Relaxed structures from a DFT study of BH2 adsorbed on Mo(321)

They can include metastable forms and reference structures, such as a clean host or a free molecule. Learned potentials proposed many of the starting structures, and made any amorphous part.

A slab (BH2Mo66), relaxed in rev-vdW-DF2 with the first 30 atoms held:
69
Lattice="9.9571 0 0 -1.9914 11.1768 0 0 0 22.5" pbc="T T F"
Mo 0 0 6
Mo 7.966 1.863 6
Mo 5.974 3.726 6
Mo 3.983 5.588 6
Mo 1.991 7.451 6
Mo 0 9.314 6
Mo 2.987 0.532 6.841
Mo 0.996 2.395 6.841
Mo 8.961 4.258 6.841
Mo 6.97 6.121 6.841
Mo 4.978 7.983 6.841
Mo 2.987 9.846 6.841
Mo 5.974 1.065 7.683
Mo 3.983 2.927 7.683
Mo 1.991 4.79 7.683
Mo 0 6.653 7.683
Mo 7.966 8.516 7.683
Mo 5.974 10.379 7.683
Mo 8.961 1.597 8.525
Mo 6.97 3.46 8.525
Mo 4.978 5.322 8.525
Mo 2.987 7.185 8.525
Mo 0.996 9.048 8.525
Mo -0.996 10.911 8.525
Mo 3.983 0.266 9.366
Mo 1.991 2.129 9.366
Mo 0 3.992 9.366
Mo 7.966 5.854 9.366
Mo 5.974 7.717 9.366
Mo 3.983 9.58 9.366
Mo 6.99 0.787 10.22
Mo 4.998 2.655 10.215
Mo 3.009 4.513 10.218
Mo 1.018 6.377 10.215
Mo -0.98 8.242 10.211
Mo 6.984 10.104 10.194
Mo 0.042 1.304 11.077
Mo 8.003 3.171 11.072
Mo 6.015 5.032 11.076
Mo 4.024 6.892 11.068
Mo 2.035 8.769 11.073
Mo 0.039 10.611 11.06
Mo 3.021 1.825 11.918
Mo 1.032 3.702 11.909
Mo -0.964 5.556 11.915
Mo 7.009 7.434 11.899
Mo 5.015 9.297 11.911
Mo 3.033 11.167 11.9
Mo 0.059 7.942 12.749
Mo 7.962 9.847 12.729
Mo 7.983 0.526 12.769
Mo 5.991 2.397 12.777
Mo 4.003 4.243 12.77
Mo 2.024 6.107 12.782
Mo 0.942 1.11 13.507
Mo 8.925 2.94 13.489
Mo 6.927 4.804 13.495
Mo 4.984 6.669 13.49
Mo 2.99 8.533 13.478
Mo 0.922 10.351 13.56
Mo 3.957 1.583 14.224
Mo 1.967 3.435 14.225
Mo -0.027 5.293 14.232
Mo 5.919 9.057 14.236
Mo 3.961 10.892 14.222
Mo 8.033 7.242 14.257
B -0.756 9.207 14.602
H 0.144 9.876 15.258
H -1.231 8.515 15.583

A slab (BH2Mo66), relaxed in rev-vdW-DF2 with the first 30 atoms held:
69
Lattice="9.9571 0 0 -1.9914 11.1768 0 0 0 22.5" pbc="T T F"
Mo 0 0 6
Mo 7.966 1.863 6
Mo 5.974 3.726 6
Mo 3.983 5.588 6
Mo 1.991 7.451 6
Mo 0 9.314 6
Mo 2.987 0.532 6.841
Mo 0.996 2.395 6.841
Mo 8.961 4.258 6.841
Mo 6.97 6.121 6.841
Mo 4.978 7.983 6.841
Mo 2.987 9.846 6.841
Mo 5.974 1.065 7.683
Mo 3.983 2.927 7.683
Mo 1.991 4.79 7.683
Mo 0 6.653 7.683
Mo 7.966 8.516 7.683
Mo 5.974 10.379 7.683
Mo 8.961 1.597 8.525
Mo 6.97 3.46 8.525
Mo 4.978 5.322 8.525
Mo 2.987 7.185 8.525
Mo 0.996 9.048 8.525
Mo -0.996 10.911 8.525
Mo 3.983 0.266 9.366
Mo 1.991 2.129 9.366
Mo 0 3.992 9.366
Mo 7.966 5.854 9.366
Mo 5.974 7.717 9.366
Mo 3.983 9.58 9.366
Mo 6.993 0.787 10.216
Mo 4.998 2.652 10.208
Mo 3.007 4.513 10.22
Mo 1.02 6.379 10.216
Mo -0.969 8.243 10.217
Mo 6.991 10.103 10.217
Mo 0.036 1.304 11.055
Mo 8.007 3.169 11.07
Mo 6.01 5.031 11.071
Mo 4.021 6.891 11.07
Mo 2.033 8.763 11.074
Mo 0.04 10.627 11.085
Mo 3.031 1.849 11.901
Mo 1.026 3.7 11.907
Mo -0.95 5.571 11.905
Mo 7.008 7.42 11.9
Mo 5.018 9.284 11.905
Mo 3.026 11.161 11.918
Mo 7.989 9.826 12.749
Mo 7.997 0.512 12.76
Mo 6.032 2.383 12.757
Mo 4.008 4.228 12.777
Mo 2.018 6.105 12.778
Mo 0.027 7.979 12.777
Mo 0.967 1.063 13.539
Mo 8.937 2.972 13.469
Mo 6.936 4.818 13.49
Mo 4.942 6.664 13.488
Mo 2.962 8.531 13.482
Mo 0.99 10.403 13.515
Mo 1.953 3.455 14.226
Mo -0.005 5.306 14.236
Mo 7.943 7.149 14.217
Mo 5.969 9.011 14.21
Mo 3.984 10.903 14.224
Mo 4.021 1.576 14.284
B 2.198 1.037 15.31
H 1.034 0.766 15.659
H 3.13 1.057 16.138
